Relaxed structures: KTa0.5Sb0.5O3/BiLuO3 on LaScO3(001)

Each layer is strained to the substrate's lattice, and an alloy is one ordered cell. In a superlattice, the layers' middles were held while the interfaces relaxed.

A superlattice of the two layers (Bi11K13Lu11O72Sb7Ta6), relaxed in r2SCAN:
120
Lattice="5.733 0 0 0 5.733 0 0.0006 0 49.0325" pbc="T T T"
O 1.853 4.602 0.033
Lu 0.016 5.715 0.015
Sb 2.779 2.872 0.081
O 3.935 1.285 0.496
O 4.436 3.957 0.49
Bi 2.789 5.473 2.044
Bi 5.577 2.547 2.145
O 2.334 3.072 2.124
O 0.661 0.223 2.201
O 4.099 1.188 3.541
O 4.789 3.885 3.772
Lu 2.937 2.861 4.268
Lu 5.728 5.718 4.295
O 1.972 4.763 4.708
O 1.084 1.817 4.841
Bi 2.796 0.215 6.393
O 3.659 2.636 6.395
Bi 0.085 3.062 6.364
O 4.965 5.537 6.399
O 1.01 1.831 7.942
O 1.857 4.697 7.942
Lu 0 0 8.504
Lu 2.867 2.866 8.504
O 3.876 1.036 9.065
O 4.723 3.902 9.065
O 0.761 0.211 10.63
Bi 5.666 2.659 10.63
O 2.105 3.077 10.63
Bi 2.933 5.525 10.63
O 3.876 1.036 12.194
O 4.723 3.902 12.194
Lu 0 0 12.756
Lu 2.866 2.866 12.756
O 1.01 1.831 13.317
O 1.857 4.697 13.317
Bi 2.8 0.208 14.882
O 3.628 2.656 14.882
Bi 0.067 3.074 14.882
O 4.972 5.522 14.882
O 1.08 1.809 16.379
O 1.921 4.749 16.489
Lu 5.723 0.006 16.956
Lu 2.891 2.881 17.006
O 4.804 3.888 17.486
O 4.095 1.208 17.701
O 0.679 0.405 19.084
Bi 5.581 2.571 19.092
O 2.081 2.972 19.057
Bi 2.791 5.547 19.259
O 3.879 1.112 20.664
Lu 2.673 2.853 21.206
O 1.869 4.821 21.179
Lu 0.001 0.063 21.254
O 4.627 3.919 21.369
O 0.843 1.95 21.765
Bi 5.443 3.151 23.218
K 2.826 0.036 23.389
O 3.132 2.837 23.454
O 5.646 5.518 23.467
O 1.438 1.402 25.326
Ta 5.728 0.019 25.403
O 4.333 1.4 25.421
Sb 2.86 2.859 25.4
O 1.444 4.261 25.354
O 4.314 4.273 25.478
O 2.842 2.811 27.354
K 0.008 2.858 27.373
O 0.051 5.717 27.376
K 2.871 5.709 27.373
O 1.446 1.419 29.344
O 4.303 1.419 29.32
Ta 2.868 2.846 29.33
O 1.447 4.275 29.332
O 4.301 4.276 29.31
Sb 0.008 5.715 29.33
K 0.002 2.858 31.293
O 2.877 2.858 31.289
K 2.871 5.722 31.293
O 5.731 5.72 31.285
Ta 0 0 33.25
O 1.43 1.429 33.25
Sb 2.867 2.866 33.25
O 1.43 4.304 33.25
O 4.304 1.429 33.25
O 4.304 4.304 33.25
O 0.001 0 35.224
K 2.867 0 35.223
K 0 2.866 35.222
O 2.866 2.867 35.221
Sb 0 0 37.196
O 1.437 1.437 37.196
O 4.296 1.437 37.195
Ta 2.867 2.866 37.196
O 1.437 4.296 37.196
O 4.296 4.296 37.195
K 2.867 0 39.168
O 5.733 0 39.167
K 0.001 2.867 39.169
O 2.867 2.866 39.17
Ta 0.002 0.004 41.137
O 1.428 1.433 41.127
O 4.303 1.432 41.14
Sb 2.865 2.87 41.143
O 1.428 4.308 41.128
O 4.303 4.307 41.14
O 0.02 0.005 43.105
K 2.862 0.01 43.105
K 0.005 2.874 43.106
O 2.84 2.871 43.105
O 4.287 1.46 45.027
O 4.277 4.299 45.022
Sb 5.728 0.014 45.067
O 1.44 1.457 45.096
Ta 2.879 2.883 45.083
O 1.444 4.297 45.096
K 2.861 0.055 46.975
K 5.716 2.897 46.971
O 5.622 5.718 46.977
O 2.987 2.865 47.117
O 1.175 1.814 49.012
